Relaxed surfaces of PmSrCdF7 (P-1)

Miller indices refer to the conventional cell with roughly a = 6.9 Å, b = 6.9 Å, c = 20.0 Å, alpha = 86.7°, beta = 96.6°, gamma = 120.0°. A slab's termination, or an adsorbate's site, needn't be the most stable one. Unless it was free, the lattice is the bulk crystal's, which may come from another functional.

A (001) slab (6 Cd, 42 F, 6 Pm and 6 Sr atoms), relaxed in r2SCAN+rVV10 with the first 29 atoms held:
60
Lattice="6.8985 0 0 -3.4493 5.9745 0 0 0 33.7152" pbc="T T F"
F 2.299 3.983 12.294
Pm 1.199 1.923 12.363
Pm -2.265 4.06 12.363
Pm 1.065 5.966 12.363
F 2.299 0 13.164
F 6.707 0.102 13.371
F 3.633 2.107 13.371
F 0.008 3.766 13.371
F 1.192 1.985 14.851
F -2.315 4.023 14.852
F 1.122 5.942 14.851
Sr 0.005 0.007 15.791
Sr 3.452 1.984 15.791
Sr -0.009 3.984 15.791
F 5.748 1.99 16.65
F 2.301 0.001 16.694
F 2.298 3.984 16.664
F 6.889 0.006 18.27
F 3.461 2.005 18.27
F -0.002 3.964 18.27
Cd 2.297 0 18.967
Cd -1.149 1.993 18.952
Cd 2.3 3.981 18.952
F 1.158 1.985 19.635
F -2.298 3.994 19.638
F 1.139 5.97 19.62
F 2.309 0.004 21.207
F 5.747 1.981 21.188
F 2.291 3.99 21.191
F 4.681 0.394 7.672
F 0.768 1.866 7.672
F -2 3.715 7.672
F 2.299 3.983 7.962
F 2.299 0 8.745
Pm 3.461 2.065 8.76
Pm 0.058 3.936 8.76
Pm 3.379 5.948 8.76
F -1.15 1.991 9.402
F 1.362 2.596 10.096
F 3.969 3.865 10.096
F 1.567 5.488 10.096
F 0.627 0.155 10.997
F 3.27 1.371 10.997
F -0.448 4.448 10.997
F -1.15 1.992 11.993
Cd 4.6 0 21.865
Cd 1.149 1.993 21.872
Cd 4.598 3.982 21.873
F 3.451 2.002 22.571
F -0.004 3.974 22.571
F -3.448 5.973 22.571
F 4.598 0 24.135
F 1.15 1.991 24.14
F -2.299 3.985 24.141
Sr -0.001 0 25.027
Sr 3.449 1.992 25.027
Sr 0 3.983 25.027
F 2.3 0 25.89
F -1.15 1.991 25.889
F 2.299 3.984 25.889

A (001) slab (6 Cd, 42 F, 6 Pm and 6 Sr atoms), relaxed in r2SCAN+rVV10:
60
Lattice="6.8985 0 0 -3.4493 5.9745 0 0 0 34.3007" pbc="T T F"
F 0.936 2.584 7.869
F -1.68 3.872 7.869
F 0.744 5.493 7.869
F 0 0 8.281
F 3.449 1.992 9.022
Pm -1.019 2.044 9.075
Pm 2.188 4.071 9.076
Pm -1.17 5.835 9.075
F 0 3.983 9.994
F 5.034 0.099 10.153
F 1.017 1.565 10.153
F 4.295 4.311 10.153
F 2.415 0 11.553
F -1.208 2.092 11.553
F 2.241 3.883 11.552
Sr 1.132 1.983 12.525
Sr -2.298 4.002 12.524
Sr 1.166 5.964 12.525
F 3.448 1.992 13.406
F 0.001 3.983 13.433
F 3.449 5.973 13.377
F 4.621 0.012 15.006
F 1.14 1.965 15.006
F 4.587 3.999 15.006
Cd 0.002 0 15.692
Cd 3.448 1.989 15.687
Cd -0.002 3.985 15.702
F -1.152 2.006 16.375
F 2.288 3.974 16.357
F -1.137 5.97 16.373
F 3.436 1.996 17.928
F 0.011 3.992 17.944
F 3.451 5.96 17.926
Cd 2.3 0.002 18.614
Cd 5.747 1.991 18.609
Cd 2.302 3.981 18.598
F 4.608 0.027 19.295
F 1.128 1.98 19.295
F -2.288 3.967 19.295
F -1.15 1.993 20.924
F 2.298 3.983 20.867
F -1.149 5.974 20.895
Sr 4.617 0.009 21.776
Sr 1.133 2.002 21.776
Sr 4.598 3.964 21.776
F 3.333 1.992 22.748
F 0.058 4.083 22.748
F -3.391 5.874 22.748
F 4.731 0.427 24.148
F 0.715 1.892 24.148
F -1.996 3.655 24.148
F 2.3 3.983 24.307
Pm 3.469 2.131 25.225
Pm 0.111 3.895 25.225
Pm 3.318 5.922 25.226
F 2.3 0 25.279
F -1.15 1.991 26.019
F 1.556 2.473 26.432
F 3.979 4.094 26.432
F 1.364 5.382 26.431

A (010) slab (12 Cd, 84 F, 12 Pm and 12 Sr atoms), relaxed in r2SCAN+rVV10:
120
Lattice="6.8987 0 0 2.2997 19.7155 0 0 0 26.4101" pbc="T T F"
F 5.311 19.617 7.384
F 6.597 15.674 7.783
F 0.325 2.507 7.933
F 4.607 2.788 8.099
F 2.527 4.28 8.1
F 5.495 0.169 8.225
Sr 4.773 5.278 8.163
F 7.006 6.293 8.158
Pm 2.467 1.905 8.278
F 2.239 13.597 8.275
Sr 4.51 14.575 8.284
F 4.82 7.752 8.392
F 2.259 9.185 8.381
F 6.993 10.703 8.421
F 4.497 17.097 8.405
F 4.425 12.098 8.467
Pm 6.659 17.933 8.456
Cd 6.966 8.489 8.626
Cd 2.281 11.396 8.684
F 8.756 17.063 8.779
F 1.05 0.377 9.399
Pm 5.999 1.744 9.795
F 5.869 4.206 10.04
Sr 1.238 5.208 10.032
F 3.539 6.035 10.077
F 3.653 1.501 10.164
F 1.436 2.754 10.229
Cd 3.508 8.388 10.207
F 5.76 13.767 10.179
Sr 8.044 14.669 10.188
F 1.268 7.662 10.345
Cd 5.745 11.445 10.265
F 3.484 15.456 10.278
F 6.715 16.634 10.349
Pm 3.382 17.925 10.286
F 5.553 18.73 10.289
F 5.793 9.19 10.42
F 8 12.177 10.439
F 3.441 10.618 10.463
F 8.158 19.065 10.674
F 6.92 1.742 12.008
F 4.632 2.773 12.036
Sr 4.612 5.188 12.113
F 6.92 6.072 12.07
F 4.553 7.638 12.123
F 2.178 17.027 12.084
F 3.797 19.327 12.08
F 2.293 4.244 12.156
F 4.675 12.122 12.203
F 4.7 17.008 12.241
Pm 2.385 1.813 12.295
Cd 6.927 8.377 12.284
F 2.258 9.073 12.287
F 6.939 10.673 12.301
Cd 2.275 11.377 12.338
F 2.301 13.692 12.264
Sr 4.609 14.537 12.279
F 6.868 15.394 12.446
Pm 6.914 17.88 12.37
F 4.123 0.413 12.742
F 8.524 19.302 13.668
Pm 5.733 1.835 14.04
F 5.779 4.321 13.964
Sr 1.14 5.178 14.131
F 3.447 6.024 14.146
Cd 3.474 8.339 14.072
F 5.708 9.042 14.109
F 3.49 10.643 14.123
Cd 5.72 11.338 14.126
Pm 3.364 17.903 14.115
F 1.049 2.708 14.169
F 1.074 7.594 14.207
F 1.951 0.388 14.331
F 3.57 2.688 14.327
F 8.094 12.077 14.287
F 5.727 13.644 14.34
Sr 8.035 14.528 14.297
F 3.455 15.472 14.254
F 8.016 16.943 14.374
F 5.727 17.973 14.402
F 4.489 0.65 15.736
F 2.308 9.097 15.947
F 4.648 7.539 15.971
F 6.854 10.525 15.99
F 0.196 0.986 16.121
Pm 2.366 1.791 16.124
F 5.932 3.081 16.061
F 2.264 4.26 16.132
Cd 6.902 8.271 16.145
F 4.48 12.053 16.065
Sr 4.604 5.047 16.222
F 6.887 5.948 16.232
Cd 2.241 11.328 16.204
F 4.313 16.961 16.181
F 8.995 18.215 16.246
F 2.209 13.681 16.333
Sr 4.511 14.507 16.378
F 6.778 15.509 16.37
Pm 6.648 17.971 16.615
F 4.699 19.339 17.011
F 3.891 2.653 17.631
Cd 3.468 8.319 17.726
Cd 5.682 11.226 17.784
F 1.324 7.617 17.944
Pm 5.989 1.782 17.955
F 1.252 2.618 18.006
F 5.655 9.012 17.989
F 3.49 10.53 18.029
F 7.827 11.963 18.018
Sr 1.238 5.14 18.126
F 3.51 6.118 18.135
Pm 3.282 17.81 18.133
Sr 7.874 14.438 18.247
F 7.152 19.546 18.185
F 5.642 13.423 18.252
F 3.221 15.435 18.31
F 8.041 16.927 18.311
F 5.424 17.209 18.477
F 6.05 4.041 18.627
F 0.438 0.099 19.026

A (100) slab (12 Cd, 84 F, 12 Pm and 12 Sr atoms), relaxed in r2SCAN+rVV10 with the first 46 atoms held:
120
Lattice="6.8987 0 0 1.1498 19.8158 0 0 0 27.5031" pbc="T T F"
F 5.731 7.074 11.562
Cd 3.451 7.754 11.623
F 1.141 8.418 11.684
F 3.439 9.978 11.852
Cd 1.151 10.646 11.917
F 5.731 11.34 11.982
F 1.148 12.908 12.143
Sr 5.754 13.807 12.228
F 3.422 14.738 12.362
F 5.557 16.224 12.377
F 1.15 16.42 12.499
Pm 3.365 17.216 12.588
F 6.394 18.585 12.571
F 2.292 2.022 12.828
F 6.899 0.93 12.936
Pm 4.565 0.99 13.019
F 4.614 3.47 13.232
Sr 2.308 4.408 13.289
F 3.898 19.411 13.29
F 6.899 5.277 13.373
F 2.3 6.876 13.525
Cd 6.897 7.554 13.606
F 4.598 8.232 13.684
F 6.9 9.783 13.819
Cd 4.6 10.461 13.897
F 2.299 11.138 13.978
F 4.599 12.737 14.13
Sr 2.291 13.606 14.214
F 1.851 18.419 14.213
F 6.884 14.545 14.271
Pm 6.933 17.025 14.484
F 4.599 17.085 14.567
F 2.307 15.992 14.675
Pm 1.234 0.798 14.915
F 6.253 19.246 14.932
F 3.449 1.594 15.004
F 5.94 1.79 15.126
F 1.177 3.277 15.141
Sr 5.743 4.207 15.275
F 3.45 5.106 15.36
F 5.766 6.674 15.521
Cd 3.448 7.368 15.586
F 1.16 8.036 15.651
F 3.458 9.596 15.819
Cd 1.148 10.261 15.88
F 5.767 10.94 15.941
F 0.675 9.022 7.804
F 5.071 19.362 7.966
F 5.546 11.763 8.143
F 1.009 13.208 8.105
Cd 0.8 11.061 8.21
F 3.509 15.255 8.161
Sr 5.711 14.263 8.306
F 1.319 17.342 8.608
F 5.663 16.643 8.735
Pm 3.555 17.668 8.744
F 6.643 2.077 8.869
F 2.706 19.719 8.968
Pm 4.492 1.464 9.1
F 2.372 2.408 9.141
F 4.466 3.847 9.167
Sr 2.229 4.842 9.329
F 6.889 5.754 9.336
F 2.281 7.21 9.717
Cd 6.961 7.939 9.711
F 4.77 8.684 9.733
F 2.454 11.487 9.748
Cd 4.63 10.828 10.048
F 6.91 10.256 10.077
Sr 2.32 14.01 10.117
F 6.978 19.67 10.098
F 4.611 13.224 10.162
F 6.963 14.932 10.29
F 2.712 16.345 10.465
Pm 6.993 17.405 10.617
Pm 0.968 1.231 10.719
F 4.675 17.983 10.687
F 3.352 0.786 10.932
F 1.063 3.675 11.134
F 5.536 2.164 11.157
Sr 5.715 4.641 11.167
F 2.079 18.671 11.275
F 3.418 5.423 11.376
F 1.181 12.591 16.127
F 3.67 19.159 16.228
Sr 5.782 13.373 16.336
F 5.962 15.85 16.346
F 3.536 14.34 16.369
F 1.247 17.228 16.571
F 6.822 0.032 16.816
Pm 3.631 16.784 16.784
Pm 4.505 0.61 16.886
F 1.886 1.67 17.038
F 4.535 3.082 17.213
F 6.887 4.79 17.341
Sr 2.278 4.004 17.386
F 4.588 7.758 17.426
F 5.67 18.16 17.405
Cd 6.867 7.187 17.455
F 2.144 6.528 17.755
F 6.728 9.331 17.77
Cd 4.537 10.076 17.792
F 2.318 10.804 17.786
F 4.609 12.261 18.167
Sr 2.37 13.172 18.174
F 7.031 14.167 18.336
F 2.226 15.606 18.362
Pm 7.005 16.55 18.403
F 3.043 18.112 18.535
F 4.854 15.937 18.634
Pm 1.044 0.347 18.759
F 5.835 1.372 18.768
F 3.28 0.673 18.895
Sr 5.787 3.751 19.197
F 1.089 2.759 19.342
Cd 3.799 6.954 19.294
F 3.589 4.806 19.398
F 5.951 6.252 19.36
F 7.576 18.469 19.537
F 3.924 8.993 19.699
